Relaxed surfaces of SnSb2Bi2 (P-3m1)

Miller indices refer to the conventional cell with roughly a = 4.5 Å, c = 27.6 Å. A slab's termination, or an adsorbate's site, needn't be the most stable one. Unless it was free, the lattice is the bulk crystal's, which may come from another functional.

A (0001) slab (6 Bi, 6 Sb and 3 Sn atoms), relaxed in r2SCAN with the first 9 atoms held:
15
Lattice="4.4487 0 0 -2.2243 3.8527 0 0 0 40.1373" pbc="T T F"
Sb 0 2.568 12.336
Bi 2.224 1.284 14.416
Bi 0 0 16.225
Bi 0 2.568 18.354
Sb 2.224 1.284 20.101
Sn 0 0 21.869
Sb 0 2.568 23.637
Bi 2.224 1.284 25.384
Bi 0 0 27.513
Sb 0 2.568 7.136
Sb 2.224 1.284 8.625
Sn 0 0 10.858
Bi 0 2.568 29.29
Sb 2.224 1.284 31.481
Sn 0 0 32.934

A (0001) slab (6 Bi, 6 Sb and 3 Sn atoms), relaxed in r2SCAN with the first 9 atoms held:
15
Lattice="4.4487 0 0 -2.2243 3.8527 0 0 0 40.0671" pbc="T T F"
Sn 0 0 12.624
Sb 0 2.568 14.684
Sb 2.224 1.284 16.225
Sn 0 0 18.284
Sb 0 2.568 19.789
Bi 2.224 1.284 21.869
Bi 0 0 23.678
Bi 0 2.568 25.808
Sb 2.224 1.284 27.554
Bi 0 0 7.084
Bi 0 2.568 8.746
Sb 2.224 1.284 11.221
Sn 0 0 29.186
Sb 0 2.568 31.22
Bi 2.224 1.284 32.821

A (01-15) slab (24 Bi, 24 Sb and 12 Sn atoms), relaxed in r2SCAN with the first 30 atoms held:
60
Lattice="4.4487 0 0 -2.2243 33.7697 0 0 0 24.2813" pbc="T T F"
Sb 2.224 11.493 10.394
Bi 2.224 6.833 10.503
Bi 0 9.052 10.526
Sb 2.224 15.886 10.471
Sn 2.224 20.308 10.526
Bi 2.224 29.418 10.454
Sb 0 31.585 10.512
Sn 0 0 10.558
Sb 2.224 2.185 10.605
Sn 0 13.462 10.591
Sb 0 17.884 10.646
Bi 2.224 24.718 10.591
Bi 0 26.936 10.614
Bi 0 4.352 10.663
Sb 0 22.277 10.723
Sb 0 13.691 13.559
Sb 0 18.083 13.635
Bi 0 31.616 13.618
Sb 0 0.013 13.677
Sn 2.224 2.198 13.723
Bi 0 9.031 13.668
Bi 2.224 11.249 13.691
Sn 0 22.506 13.691
Sb 0 4.382 13.769
Bi 2.224 6.55 13.828
Sn 2.224 15.659 13.755
Sb 2.224 20.082 13.811
Bi 0 26.916 13.755
Bi 2.224 29.134 13.778
Sb 2.224 24.475 13.887
Bi 2.224 6.826 7.439
Sb 0 9.189 7.446
Sb 2.224 29.362 7.417
Bi 0 4.559 7.466
Sn 2.224 11.191 7.472
Bi 2.224 24.665 7.486
Bi 0 27.33 7.502
Sb -2.224 33.763 7.548
Bi 2.224 2.222 7.598
Sb 0 13.692 7.633
Sb 2.224 15.64 7.566
Sb 2.224 20.03 7.607
Sn 0 31.742 7.56
Sn 0 18.142 7.718
Bi 0 22.578 7.686
Bi 0 13.39 16.595
Sn 0 17.826 16.564
Sb 0 22.276 16.649
Sb 2.224 2.204 16.734
Sn 0 4.225 16.722
Sb 2.224 15.938 16.674
Sb 2.224 20.328 16.716
Bi 2.224 33.745 16.684
Bi 0 8.637 16.78
Bi 2.224 11.302 16.795
Sn 2.224 24.777 16.809
Sb 0 26.778 16.835
Bi 2.224 29.142 16.842
Bi 0 31.408 16.815
Sb 2.224 6.606 16.865

A (01-13) slab (18 Bi, 18 Sb and 9 Sn atoms), relaxed in r2SCAN with the first 17 atoms held:
45
Lattice="4.4487 0 0 -2.2243 30.0484 0 0 0 25.9145" pbc="T T F"
Bi 0 22.675 11.082
Bi 0 8.856 11.276
Bi 2.224 24.838 11.572
Sb 2.224 11.27 11.661
Bi 0 27.298 11.938
Sn 0 13.153 12.268
Sb 2.224 29.404 12.452
Sb 2.224 15.548 12.661
Sn 2.224 1.482 12.957
Sb 0 17.464 13.254
Sb 0 3.608 13.463
Sn 2.224 19.859 13.647
Bi 2.224 5.714 13.976
Bi 0 8.174 14.343
Sb 0 21.743 14.253
Bi 2.224 24.157 14.639
Bi 2.224 10.337 14.832
Bi -0.001 4.847 7.123
Bi 2.223 6.87 7.652
Sb 0.001 9.615 8.333
Bi 2.224 25.771 8.598
Sn 2.225 11.443 8.719
Sb -0.001 27.726 8.87
Sb 0 13.998 9.347
Sn -0.001 0.101 9.608
Sb 2.225 15.864 9.73
Sb 2.224 2.081 9.923
Bi -0.001 4.239 10.114
Sn -0.003 18.372 10.347
Sb 2.222 20.238 10.701
Bi 2.224 6.651 10.751
Sb 0.002 12.774 15.213
Bi 0 26.361 15.163
Sn 2.227 14.64 15.568
Bi 2.225 28.773 15.8
Sb 2.225 0.883 15.992
Sb -0.001 17.148 16.184
Sn 0.001 2.863 16.307
Sb 2.225 19.015 16.568
Sb 2.225 5.287 17.044
Sn -0.001 21.569 17.196
Bi 0.001 7.242 17.317
Sb 2.223 23.397 17.582
Bi 0.001 26.142 18.263
Bi 2.225 28.165 18.791

A (01-11) slab (18 Bi, 18 Sb and 9 Sn atoms), relaxed in r2SCAN with the first 17 atoms held:
45
Lattice="4.4487 0 0 -2.2243 28.0029 0 0 0 25.6559" pbc="T T F"
Sb 2.224 26.605 10.794
Bi 2.224 6.121 11.046
Sb 0 13.68 11.293
Bi 2.224 20.974 11.576
Sn 2.224 0.53 11.823
Bi 0 8.089 12.069
Sb 2.224 15.383 12.353
Bi 0 22.942 12.599
Sb 0 2.458 12.851
Sb 2.224 10.326 13.055
Sn 0 17.6 13.341
Bi 2.224 25.228 13.578
Bi 2.224 4.365 13.883
Sn 0 11.993 14.12
Sb 2.224 19.267 14.406
Sb 0 27.135 14.61
Bi 0 6.651 14.862
Bi 0 5.183 7.065
Sb 2.224 12.876 7.663
Bi 0 20.221 7.848
Bi 2.224 7.031 8.064
Sn 0 0.094 8.201
Sb 0 14.557 8.51
Bi 2.224 22.128 8.643
Sb 2.224 1.811 9.199
Sb 0 9.487 9.399
Sn 2.224 16.853 9.775
Bi 0 4.033 9.86
Bi 0 24.642 10.038
Sn 2.224 11.228 10.063
Sb 0 18.674 10.388
Sn 0 0.984 15.405
Sb 2.224 14.33 15.424
Bi 2.224 8.749 15.696
Bi 0 21.745 15.815
Sb 0 16.154 15.997
Bi 2.224 23.796 16.387
Sb 2.224 3.169 16.738
Sb 0 10.955 16.834
Sn 2.224 18.584 17.241
Bi 0 5.005 17.485
Bi 0 26.418 17.605
Sn 2.224 12.612 17.83
Sb 0 0.305 18.226
Sb 0 20.148 18.302
